Relaxed structures from a DFT study of interstitial Li at the single Shockley stacking fault (3,1) on (0001) in SiC (P63mc); 4H polytype

They can include metastable forms, forms that only their symmetry keeps from distorting, and reference structures, such as a clean host or a free molecule. Many lattices were held, and may come from another functional. Learned potentials proposed many of the starting structures, and made any amorphous part.

A periodic cell with the fault and a point defect at one site (144 C, 1 Li and 144 Si atoms, charge +1), relaxed in r2SCAN:
289
Lattice="9.2277 -5.3276 0 0 10.6552 0 -1.538 -0.8879 30.2142" pbc="T T T"
Si 4.615 -2.664 0.002
Si 7.691 -2.664 0.002
Si 0.001 0 0.002
Si 3.077 0 0.002
Si 6.153 0 0.002
Si 1.539 2.664 0.002
Si 4.615 2.664 0.002
Si 7.691 2.664 0.002
Si 0.002 5.328 0.002
Si 3.077 5.328 0.002
Si 6.153 5.328 0.002
Si 1.539 7.992 0.002
C 4.616 -2.664 1.896
C 7.692 -2.664 1.896
C 0.002 0 1.897
C 3.078 0 1.896
C 6.154 0 1.897
C 1.54 2.664 1.896
C 4.616 2.664 1.896
C 7.692 2.664 1.897
C 0.002 5.328 1.896
C 3.078 5.328 1.897
C 6.154 5.328 1.896
C 1.54 7.992 1.896
Si 7.692 -4.44 2.515
Si 3.078 -1.776 2.515
Si 6.154 -1.776 2.515
Si 1.54 0.888 2.516
Si 4.616 0.888 2.515
Si 7.692 0.888 2.515
Si 0.002 3.552 2.515
Si 3.078 3.552 2.515
Si 6.154 3.552 2.515
Si 1.54 6.216 2.515
Si 4.616 6.216 2.515
Si 0.002 8.879 2.515
C 7.692 -4.44 4.406
C 3.078 -1.776 4.406
C 6.154 -1.776 4.406
C 1.54 0.888 4.406
C 4.616 0.888 4.406
C 7.692 0.888 4.406
C 0.002 3.551 4.406
C 3.078 3.551 4.406
C 6.154 3.552 4.406
C 1.54 6.215 4.406
C 4.616 6.216 4.406
C 0.002 8.879 4.406
Si 6.154 -3.552 5.03
Si 1.54 -0.888 5.03
Si 4.616 -0.888 5.029
Si 7.692 -0.888 5.029
Si 0.002 1.775 5.03
Si 3.078 1.776 5.03
Si 6.154 1.775 5.029
Si 1.54 4.439 5.029
Si 4.616 4.44 5.029
Si 7.692 4.44 5.03
Si 0.002 7.103 5.03
Si 3.078 7.103 5.029
C 6.153 -3.553 6.929
C 1.539 -0.889 6.93
C 4.615 -0.888 6.927
C 7.691 -0.889 6.927
C 0.001 1.775 6.93
C 3.078 1.775 6.929
C 6.154 1.775 6.927
C 1.54 4.438 6.927
C 4.615 4.439 6.927
C 7.691 4.439 6.93
C 0.001 7.102 6.929
C 3.077 7.103 6.927
Si 7.69 -4.44 7.543
Si 3.078 -1.777 7.542
Si 6.152 -1.776 7.542
Si 1.54 0.887 7.543
Si 4.616 0.887 7.543
Si 7.691 0.886 7.543
Si 0.001 3.552 7.542
Si 3.078 3.552 7.543
Si 6.152 3.55 7.542
Si 1.539 6.213 7.542
Si 4.614 6.215 7.543
Si 0.001 8.878 7.543
C 7.689 -4.44 9.442
C 3.078 -1.778 9.436
C 6.15 -1.776 9.436
C 1.54 0.887 9.442
C 4.616 0.887 9.437
C 7.69 0.884 9.436
C 6.15 3.549 9.436
C 0 3.552 9.436
C 3.078 3.552 9.437
C 1.538 6.212 9.436
C 4.612 6.215 9.436
C 0 8.876 9.442
Si 4.615 -2.666 10.063
Si 7.688 -2.658 10.053
Si 0 -0.002 10.052
Si 3.083 -0.004 10.054
Si 6.152 -0.002 10.062
Si 1.54 2.669 10.053
Si 4.613 2.662 10.063
Si 7.684 2.657 10.053
Si 0 5.327 10.063
Si 3.076 5.326 10.062
Si 6.145 5.324 10.053
Si 1.544 7.985 10.053
C 4.614 -2.665 11.964
C 7.685 -2.648 11.954
C 0 -0.002 11.957
C 3.093 -0.006 11.954
C 6.152 -0.002 11.963
C 7.677 2.649 11.954
C 1.543 2.679 11.954
C 4.614 2.662 11.964
C 0 5.326 11.964
C 3.076 5.326 11.963
C 6.134 5.322 11.954
C 1.55 7.976 11.954
Si 7.63 -4.407 12.535
Si 1.596 0.92 12.535
Si 0 8.809 12.534
Si 3.08 -1.78 12.586
Si 6.145 -1.77 12.588
Si 4.624 0.888 12.588
Si 7.687 0.876 12.588
Si 6.148 3.548 12.586
Si 0 3.555 12.586
Si 3.083 3.558 12.587
Si 1.541 6.204 12.588
Si 4.604 6.216 12.588
Li -0.004 -0.004 13.845
C 7.685 -4.438 14.48
C 3.094 -1.787 14.479
C 6.157 -1.778 14.478
C 1.542 0.889 14.479
C 4.611 0.882 14.478
C 7.687 0.891 14.478
C 3.071 3.55 14.478
C 6.134 3.54 14.479
C 0 3.571 14.479
C 1.54 6.219 14.478
C 4.617 6.21 14.478
C 0 8.872 14.48
Si 6.144 -3.549 15.114
Si 4.624 -0.89 15.113
Si 7.685 -0.88 15.113
Si 3.083 1.779 15.114
Si 6.145 1.766 15.113
Si 1.543 4.448 15.113
Si 4.603 4.437 15.113
Si 0 7.093 15.114
Si 3.082 7.094 15.113
Si 1.597 -0.924 15.158
Si 0 1.843 15.158
Si 7.629 4.403 15.159
C 6.153 -3.554 16.996
C 1.544 -0.892 17.014
C 4.616 -0.89 16.997
C 7.69 -0.887 16.996
C 0 1.782 17.014
C 3.074 1.774 16.996
C 6.151 1.774 16.996
C 1.539 4.44 16.996
C 4.613 4.438 16.996
C 7.684 4.435 17.014
C 0 7.104 16.996
C 3.078 7.102 16.996
Si 4.614 -2.665 17.635
Si 7.683 -2.658 17.642
Si 0 -0.001 17.638
Si 3.085 0.001 17.643
Si 6.152 -0.001 17.636
Si 1.544 2.669 17.643
Si 4.614 2.663 17.635
Si 7.688 2.654 17.643
Si 0 5.326 17.635
Si 3.076 5.327 17.636
Si 6.143 5.329 17.643
Si 1.54 7.982 17.643
C 4.614 -2.665 19.521
C 7.688 -2.663 19.525
C 0 -0.001 19.521
C 3.078 0 19.525
C 6.152 -0.001 19.522
C 1.54 2.664 19.525
C 4.614 2.663 19.521
C 7.69 2.661 19.525
C 0 5.327 19.521
C 3.076 5.327 19.522
C 6.15 5.328 19.525
C 1.538 7.989 19.525
Si 6.151 -3.552 20.16
Si 1.539 -0.889 20.158
Si 4.615 -0.889 20.159
Si 7.69 -0.887 20.159
Si 0 1.776 20.158
Si 3.077 1.776 20.16
Si 6.151 1.774 20.159
Si 1.538 4.44 20.159
Si 4.613 4.438 20.159
Si 7.689 4.438 20.158
Si 0 7.101 20.16
Si 3.077 7.102 20.159
C 6.151 -3.552 22.045
C 1.537 -0.888 22.044
C 4.614 -0.889 22.045
C 7.689 -0.888 22.045
C -0.001 1.775 22.044
C 3.076 1.776 22.046
C 6.151 1.775 22.045
C 1.537 4.44 22.045
C 4.613 4.439 22.045
C 7.689 4.439 22.044
C 0 7.103 22.046
C 3.076 7.103 22.045
Si 4.613 -2.664 22.674
Si 7.689 -2.664 22.673
Si 0 0 22.673
Si 3.076 0 22.673
Si 6.151 0 22.674
Si 1.538 2.664 22.673
Si 4.613 2.663 22.674
Si 7.689 2.663 22.673
Si 0 5.327 22.674
Si 3.075 5.327 22.673
Si 6.151 5.327 22.673
Si 1.538 7.991 22.673
C 4.614 -2.664 24.556
C 7.69 -2.664 24.555
C 0 0 24.555
C 3.076 0 24.555
C 6.152 0 24.555
C 1.538 2.664 24.555
C 4.614 2.664 24.556
C 7.689 2.664 24.555
C 0 5.327 24.556
C 3.076 5.327 24.555
C 6.152 5.327 24.555
C 1.538 7.991 24.555
Si 7.69 -4.44 25.188
Si 3.076 -1.776 25.188
Si 6.152 -1.776 25.188
Si 1.538 0.888 25.188
Si 4.614 0.888 25.188
Si 7.69 0.888 25.188
Si 0 3.552 25.188
Si 3.076 3.552 25.188
Si 6.152 3.552 25.188
Si 1.538 6.215 25.188
Si 4.614 6.215 25.188
Si 0 8.879 25.188
C 7.69 -4.439 27.078
C 3.077 -1.776 27.078
C 6.153 -1.776 27.078
C 1.539 0.888 27.078
C 4.615 0.888 27.078
C 7.69 0.888 27.078
C 0.001 3.552 27.078
C 3.077 3.552 27.078
C 6.152 3.552 27.078
C 1.539 6.216 27.078
C 4.614 6.216 27.078
C 0.001 8.879 27.078
Si 4.615 -2.664 27.702
Si 7.691 -2.663 27.701
Si 0.001 0 27.702
Si 3.077 0 27.701
Si 6.153 0 27.702
Si 1.539 2.664 27.702
Si 4.615 2.664 27.702
Si 7.69 2.664 27.702
Si 0.001 5.328 27.702
Si 3.077 5.328 27.702
Si 6.153 5.328 27.702
Si 1.539 7.992 27.702
C 4.615 -2.664 29.588
C 7.691 -2.664 29.588
C 0.001 0 29.588
C 3.077 0 29.588
C 6.153 0 29.588
C 1.539 2.664 29.588
C 4.615 2.664 29.588
C 7.691 2.664 29.588
C 0.001 5.328 29.588
C 3.077 5.328 29.588
C 6.153 5.328 29.588
C 1.539 7.992 29.588

A periodic cell with the fault and a point defect at one site (144 C, 1 Li and 144 Si atoms, charge +1), relaxed in r2SCAN:
289
Lattice="9.2277 -5.3276 0 0 10.6552 0 -1.538 -0.8879 30.2142" pbc="T T T"
Si 7.674 -2.663 0.001
Si 6.153 -0.001 0.004
Si 9.219 0.013 0.001
Si 7.705 2.665 0.001
Si 3.076 5.33 0.004
Si 6.16 5.34 0.001
Si 9.225 5.326 0.004
Si 1.531 7.977 0.001
Si 4.621 7.977 0.001
Li 3.07 1.772 1.107
C 4.615 -2.66 1.895
C 7.692 -2.667 1.895
C -0.016 -0.009 1.899
C 3.075 -0.005 1.891
C 6.166 -0.009 1.899
C 1.533 2.666 1.891
C 4.616 2.665 1.891
C 7.687 2.661 1.895
C 0.004 5.327 1.895
C 3.076 5.345 1.899
C 6.148 5.326 1.895
C 1.537 7.995 1.895
Si 7.681 -4.441 2.529
Si 3.076 -1.783 2.53
Si 6.156 -1.783 2.529
Si 7.698 0.887 2.529
Si -0.006 3.555 2.53
Si 6.156 3.554 2.529
Si 1.534 6.223 2.529
Si 4.617 6.223 2.529
Si -0.005 8.872 2.529
Si 1.488 0.859 2.565
Si 4.661 0.86 2.564
Si 3.075 3.607 2.564
C 7.688 -4.44 4.411
C 3.076 -1.775 4.41
C 6.152 -1.777 4.411
C 1.534 0.885 4.424
C 4.617 0.885 4.424
C 7.691 0.888 4.411
C 0.001 3.551 4.41
C 3.076 3.556 4.424
C 6.15 3.551 4.41
C 1.537 6.216 4.411
C 4.615 6.216 4.411
C -0.001 8.878 4.411
Si 7.689 -0.888 5.049
Si 7.69 4.439 5.049
Si 3.076 7.103 5.049
Si 6.152 -3.552 5.051
Si 1.536 -0.896 5.055
Si 4.615 -0.895 5.055
Si -0.007 1.778 5.055
Si 3.076 1.775 5.053
Si 6.159 1.778 5.055
Si 1.532 4.444 5.055
Si 4.619 4.444 5.055
Si 0 7.103 5.051
C 6.152 -3.552 6.937
C 1.538 -0.89 6.939
C 4.614 -0.89 6.939
C 7.69 -0.889 6.936
C -0.001 1.776 6.939
C 3.076 1.775 6.936
C 6.153 1.776 6.939
C 1.537 4.44 6.939
C 4.615 4.44 6.939
C 7.689 4.439 6.936
C 0 7.103 6.937
C 3.076 7.103 6.936
Si 7.689 -4.441 7.567
Si 3.076 -1.778 7.568
Si 6.153 -1.777 7.567
Si 1.537 0.887 7.567
Si 4.614 0.887 7.567
Si 7.691 0.887 7.567
Si -0.001 3.552 7.568
Si 3.076 3.552 7.567
Si 6.153 3.552 7.568
Si 1.538 6.216 7.567
Si 4.614 6.216 7.567
Si -0.001 8.878 7.567
C 7.69 -4.441 9.448
C 3.076 -1.777 9.448
C 6.152 -1.777 9.448
C 1.538 0.887 9.447
C 4.614 0.887 9.447
C 7.69 0.887 9.448
C 0 3.551 9.448
C 3.076 3.551 9.447
C 6.152 3.551 9.448
C 1.538 6.215 9.448
C 4.614 6.215 9.448
C 0 8.879 9.448
Si 4.614 -2.664 10.083
Si 7.69 -2.665 10.083
Si 0 -0.001 10.082
Si 3.076 -0.001 10.082
Si 6.152 -0.001 10.082
Si 1.538 2.663 10.082
Si 4.614 2.663 10.082
Si 7.69 2.663 10.083
Si 0 5.327 10.083
Si 3.076 5.327 10.082
Si 6.152 5.327 10.083
Si 1.538 7.991 10.083
C 4.615 -2.664 11.971
C 7.691 -2.664 11.971
C 0.001 -0.001 11.971
C 3.077 0 11.971
C 6.153 -0.001 11.971
C 1.539 2.663 11.971
C 4.615 2.663 11.971
C 7.691 2.663 11.971
C 0.001 5.327 11.971
C 3.077 5.327 11.971
C 6.152 5.327 11.971
C 1.539 7.991 11.971
Si 7.69 -4.44 12.597
Si 3.077 -1.776 12.597
Si 6.153 -1.776 12.597
Si 1.539 0.887 12.597
Si 4.615 0.887 12.597
Si 7.691 0.887 12.597
Si 0.001 3.551 12.597
Si 3.077 3.551 12.597
Si 6.153 3.551 12.597
Si 1.539 6.215 12.597
Si 4.615 6.215 12.597
Si 0.001 8.879 12.597
C 7.691 -4.44 14.482
C 3.077 -1.776 14.482
C 6.153 -1.776 14.482
C 1.539 0.888 14.482
C 4.615 0.888 14.482
C 7.691 0.888 14.482
C 0.001 3.551 14.482
C 3.077 3.552 14.482
C 6.153 3.552 14.482
C 1.539 6.215 14.482
C 4.615 6.215 14.482
C 0.001 8.879 14.482
Si 6.153 -3.552 15.108
Si 1.539 -0.888 15.108
Si 4.615 -0.888 15.108
Si 7.691 -0.888 15.108
Si 0.001 1.776 15.108
Si 3.077 1.776 15.108
Si 6.153 1.776 15.108
Si 1.539 4.439 15.108
Si 4.615 4.44 15.108
Si 7.691 4.439 15.108
Si 0.001 7.103 15.108
Si 3.077 7.103 15.108
C 6.153 -3.551 16.995
C 1.539 -0.888 16.995
C 4.615 -0.888 16.995
C 7.691 -0.888 16.995
C 0.001 1.776 16.995
C 3.077 1.776 16.995
C 6.153 1.776 16.995
C 1.539 4.44 16.995
C 4.615 4.44 16.995
C 7.691 4.44 16.995
C 0.001 7.104 16.995
C 3.077 7.104 16.995
Si 4.615 -2.664 17.623
Si 7.691 -2.663 17.623
Si 0.001 0 17.623
Si 3.077 0 17.623
Si 6.153 0 17.623
Si 1.539 2.664 17.623
Si 4.615 2.664 17.623
Si 7.691 2.664 17.623
Si 0.001 5.328 17.623
Si 3.077 5.328 17.623
Si 6.153 5.328 17.623
Si 1.539 7.992 17.623
C 4.615 -2.663 19.517
C 7.691 -2.663 19.517
C 0.001 0.001 19.517
C 3.077 0.001 19.517
C 6.153 0.001 19.517
C 1.539 2.664 19.517
C 4.615 2.664 19.517
C 7.691 2.664 19.517
C 0.001 5.328 19.517
C 3.077 5.328 19.517
C 6.153 5.328 19.517
C 1.539 7.992 19.517
Si 6.153 -3.551 20.141
Si 1.539 -0.887 20.142
Si 4.615 -0.887 20.142
Si 7.691 -0.887 20.142
Si 0.001 1.776 20.142
Si 3.077 1.776 20.142
Si 6.153 1.777 20.142
Si 1.539 4.44 20.142
Si 4.615 4.44 20.142
Si 7.691 4.44 20.142
Si 0.001 7.104 20.142
Si 3.077 7.104 20.142
C 6.152 -3.551 22.038
C 1.538 -0.888 22.039
C 4.614 -0.887 22.038
C 7.69 -0.888 22.038
C 0 1.776 22.039
C 3.076 1.776 22.039
C 6.152 1.777 22.038
C 1.538 4.44 22.038
C 4.615 4.44 22.038
C 7.69 4.44 22.038
C 0.001 7.104 22.038
C 3.076 7.104 22.038
Si 4.614 -2.664 22.655
Si 7.69 -2.663 22.656
Si 0 0 22.656
Si 3.076 0 22.656
Si 6.152 0.001 22.655
Si 1.538 2.664 22.656
Si 4.615 2.664 22.656
Si 7.691 2.664 22.655
Si 0 5.328 22.655
Si 3.077 5.328 22.655
Si 6.152 5.329 22.655
Si 1.538 7.991 22.656
C 4.612 -2.664 24.548
C 7.689 -2.663 24.55
C 0 0 24.549
C 3.076 0 24.549
C 6.151 0.001 24.548
C 1.538 2.664 24.549
C 4.614 2.665 24.55
C 7.691 2.664 24.548
C -0.001 5.327 24.548
C 3.076 5.327 24.548
C 6.152 5.329 24.548
C 1.538 7.991 24.55
Si 7.689 -4.439 25.171
Si 3.076 -1.776 25.171
Si 6.148 -1.774 25.169
Si 1.538 0.888 25.171
Si 4.614 0.888 25.171
Si 7.689 0.888 25.172
Si 0 3.552 25.171
Si 3.076 3.552 25.171
Si 6.154 3.554 25.169
Si 1.538 6.212 25.169
Si 4.614 6.216 25.172
Si 0 8.88 25.171
C 7.69 -4.438 27.073
C 3.074 -1.776 27.073
C 6.144 -1.771 27.067
C 1.538 0.888 27.073
C 4.613 0.89 27.073
C 7.689 0.888 27.073
C -0.002 3.551 27.073
C 3.077 3.551 27.073
C 6.159 3.556 27.067
C 1.538 6.207 27.067
C 4.614 6.216 27.073
C 0.001 8.879 27.073
Si 4.611 -2.664 27.689
Si 7.678 -2.657 27.67
Si 0.001 0.001 27.685
Si 3.074 0.001 27.685
Si 6.151 0.002 27.689
Si 1.538 2.663 27.685
Si 4.624 2.67 27.671
Si 7.692 2.664 27.689
Si -0.002 5.326 27.689
Si 3.077 5.326 27.689
Si 6.152 5.33 27.689
Si 1.538 7.979 27.67
C 4.606 -2.662 29.584
C 7.65 -2.641 29.564
C 0.007 0.004 29.594
C 3.068 0.004 29.593
C 6.146 0.006 29.584
C 1.537 2.656 29.593
C 4.651 2.686 29.564
C 7.697 2.665 29.584
C -0.003 5.32 29.584
C 3.078 5.32 29.584
C 6.157 5.334 29.584
C 1.538 7.946 29.564
Si 1.538 -0.977 30.159
Si -0.078 1.821 30.159
Si 3.151 1.819 30.159
